Relaxed surfaces of Ni2P (P-62m)

Miller indices refer to the conventional cell with roughly a = 5.8 Å, c = 3.4 Å. A slab's termination, or an adsorbate's site, needn't be the most stable one. Unless it was free, the lattice is the bulk crystal's, which may come from another functional.

A (11-21) slab (30 Ni and 15 P atoms), relaxed in r2SCAN with the first 15 atoms held:
45
Lattice="6.7076 0 0 -0.8403 6.6548 0 0 0 23.8593" pbc="T T F"
Ni 3.522 0.945 10.065
Ni 0.496 3.613 10.065
P 5.867 1.583 10.283
P 0.835 6.019 10.283
Ni 2.7 3.062 11.42
P 4.189 4.751 11.381
Ni 1.006 1.141 11.816
Ni 5.216 0.278 11.91
Ni -0.378 5.21 11.91
Ni 5.198 2.846 12.261
Ni 2.172 5.513 12.261
P 3.351 1.265 12.478
P 0.835 3.483 12.478
Ni 4.376 4.963 13.615
P 5.865 6.652 13.576
P 0.792 0.899 7.024
Ni 5.247 5.952 7.17
Ni 2.886 1.345 7.575
Ni 0.973 3.031 7.575
Ni 3.587 4.068 7.633
P 5.804 4.003 7.863
P 3.244 6.26 7.863
Ni 5.51 1.586 8.016
Ni 0.883 5.665 8.016
P 2.53 2.87 9.111
Ni 1.031 1.17 9.313
Ni 4.693 3.32 9.741
Ni 2.706 5.072 9.741
Ni 5.203 5.901 9.72
Ni 2.668 3.026 13.998
Ni 2.126 0.467 14.081
Ni 0.197 2.168 14.081
Ni 4.723 0.75 14.386
Ni 0.153 4.779 14.386
P 5.001 3.176 14.709
P 2.525 5.36 14.709
Ni 0.18 0.204 15.863
P 1.648 1.87 15.954
Ni 3.763 2.293 16.219
Ni 1.803 4.021 16.219
Ni 4.383 4.971 16.169
Ni 6.307 2.752 16.452
Ni 1.941 6.602 16.452
P 4.924 0.571 16.812
P -0.05 4.957 16.812

A (21-31) slab (42 Ni and 21 P atoms), relaxed in r2SCAN with the first 22 atoms held:
63
Lattice="6.7076 0 0 0.8354 8.8326 0 0 0 25.3123" pbc="T T F"
P 3.351 2.863 10.603
Ni 0.462 0.096 10.726
Ni 4.376 6.727 10.785
Ni 3.012 0.477 10.991
Ni 2.682 4.964 11.647
Ni 6.873 6.726 11.654
P 2.511 7.398 11.706
P 6.705 1.907 11.982
Ni 6.892 4.151 11.952
P 5.027 5.249 12.257
Ni 5.216 0.281 12.439
Ni 2.138 2.483 12.38
Ni 4.688 2.864 12.645
Ni 1.006 0.28 13.308
Ni 4.357 7.351 13.301
P 3.351 0.952 13.36
P 1.673 4.294 13.636
Ni 1.86 6.538 13.606
P 6.703 7.636 13.911
Ni 3.814 4.869 14.035
Ni 6.892 2.667 14.093
Ni 6.364 5.25 14.299
P 2.343 3.526 7.107
Ni 2.455 5.69 7.185
P 0.847 7.062 7.343
Ni 0.984 1.94 7.547
Ni 4.443 4.045 7.56
Ni 7.046 4.272 8.013
P 5.675 2.392 8.123
Ni 6.141 0.11 8.415
Ni 3.332 1.955 8.482
P 4.178 6.006 8.465
Ni 4.374 8.192 8.686
P 1.676 0.435 8.876
Ni 6.263 6.545 9.009
Ni 2.666 4.392 9.255
Ni 2.174 6.978 9.326
Ni 5.167 4.388 10.033
P 0.765 5.022 10.04
Ni 1.051 2.529 10.092
Ni 5.224 1.767 10.231
P 5.85 8.349 10.301
Ni 2.704 2.676 14.871
Ni 5.241 0.869 15.018
P 5.059 3.365 15.081
Ni 2.776 0.122 15.24
P 3.297 6.698 15.354
P 0.878 1.272 15.634
Ni 5.438 7.182 15.63
Ni 1.823 5.018 15.674
Ni 1.381 7.812 15.737
Ni 4.278 5.034 16.54
Ni 6.988 3.341 16.68
P 6.468 5.529 16.84
Ni 4.374 2.504 16.881
P 4.275 0.314 17.117
Ni 6.396 0.893 17.375
Ni 2.221 1.404 17.373
P 2.532 3.672 17.368
Ni 3.578 7.577 17.361
Ni 6.399 7.458 17.817
Ni 1.68 5.818 17.876
P 1.704 8.085 18.251

A (10-11) slab (48 Ni and 24 P atoms), relaxed in r2SCAN:
72
Lattice="5.8097 0 0 0 12.092 0 0 0 25.1398" pbc="T T F"
Ni 1.557 0.296 7.393
Ni 1.117 2.962 7.604
Ni 4.023 8.992 7.629
P 0.096 4.893 7.931
P 2.937 10.874 7.942
Ni 2.191 5.199 8.025
Ni 5.054 11.268 8.006
P 5.66 1.241 8.129
P 2.958 7.166 8.216
Ni 3.506 1.125 8.514
Ni 0.604 7.054 8.533
P 0.028 9.37 8.704
P 2.895 3.317 8.761
Ni 5.005 3.148 9.094
Ni 2.106 9.068 9.1
Ni 4.288 5.56 9.345
Ni 1.177 11.344 9.619
Ni 1.456 1.853 9.801
Ni 4.437 8.029 9.849
Ni 1.196 4.428 10.191
Ni 3.921 10.584 10.163
Ni 5.036 0.81 10.483
Ni 2.225 6.82 10.491
P 2.865 0.483 10.721
P 0.034 6.567 10.695
Ni 3.463 2.859 11.122
P 5.786 2.8 11.152
Ni 0.615 8.805 11.25
P 2.884 8.848 11.193
P 2.908 5.104 11.623
P 5.775 11.177 11.593
Ni 5.055 4.848 11.82
Ni 2.093 10.862 11.928
Ni 1.074 1.105 12.304
Ni 4.108 7.215 12.307
Ni 1.501 3.689 12.589
Ni 4.406 9.794 12.551
Ni 3.979 0.285 12.836
Ni 1.203 6.268 12.832
Ni 4.998 2.62 13.211
Ni 2.15 8.634 13.32
P 2.87 2.305 13.547
P 0.003 8.378 13.517
P 5.789 4.634 13.947
Ni 3.52 4.677 13.89
Ni 0.558 10.623 14.018
P 2.881 10.682 13.988
P 5.77 0.907 14.419
P 2.939 6.915 14.445
Ni 5.13 6.663 14.648
Ni 2.131 0.58 14.657
Ni 4.101 9.054 14.949
Ni 1.016 2.898 14.977
Ni 1.532 5.453 15.291
Ni 4.361 11.63 15.339
Ni 4.082 2.138 15.52
Ni 1.383 7.922 15.795
Ni 5.011 4.414 16.039
Ni 2.1 10.334 16.046
P 2.933 4.112 16.436
P 5.8 10.165 16.378
Ni 0.601 0.265 16.625
Ni 3.509 6.429 16.607
P 0.053 6.316 16.923
P 2.755 0.149 17.01
Ni 2.149 2.215 17.134
Ni 5.096 8.283 17.115
P 0.032 2.608 17.197
P 3.001 8.589 17.209
Ni 1.118 4.49 17.51
Ni 4.022 10.52 17.536
Ni 4.462 1.094 17.747

A (10-10) slab (18 Ni and 9 P atoms), relaxed in r2SCAN:
27
Lattice="3.3526 0 0 0 5.8097 0 0 0 28.0764" pbc="T T F"
P 0 0.027 7.222
Ni 1.676 1.42 7.281
Ni 0 3.694 7.762
P 1.676 2.941 8.922
Ni 1.676 5.234 9.048
Ni 0 1.442 9.083
Ni 0 3.67 10.337
P 0 0.001 10.672
Ni 1.676 1.802 11.032
Ni 1.676 4.686 12.045
P 0 2.925 12.364
Ni 0 0.773 12.718
P 1.676 0.031 14.038
Ni 1.676 2.323 14.038
Ni 0 4.323 14.038
Ni 0 0.773 15.358
P 0 2.925 15.713
Ni 1.676 4.686 16.032
Ni 1.676 1.802 17.044
P 0 0.001 17.404
Ni 0 3.67 17.739
Ni 0 1.442 18.994
Ni 1.676 5.234 19.029
P 1.676 2.941 19.154
Ni 0 3.694 20.314
Ni 1.676 1.42 20.796
P 0 0.027 20.855
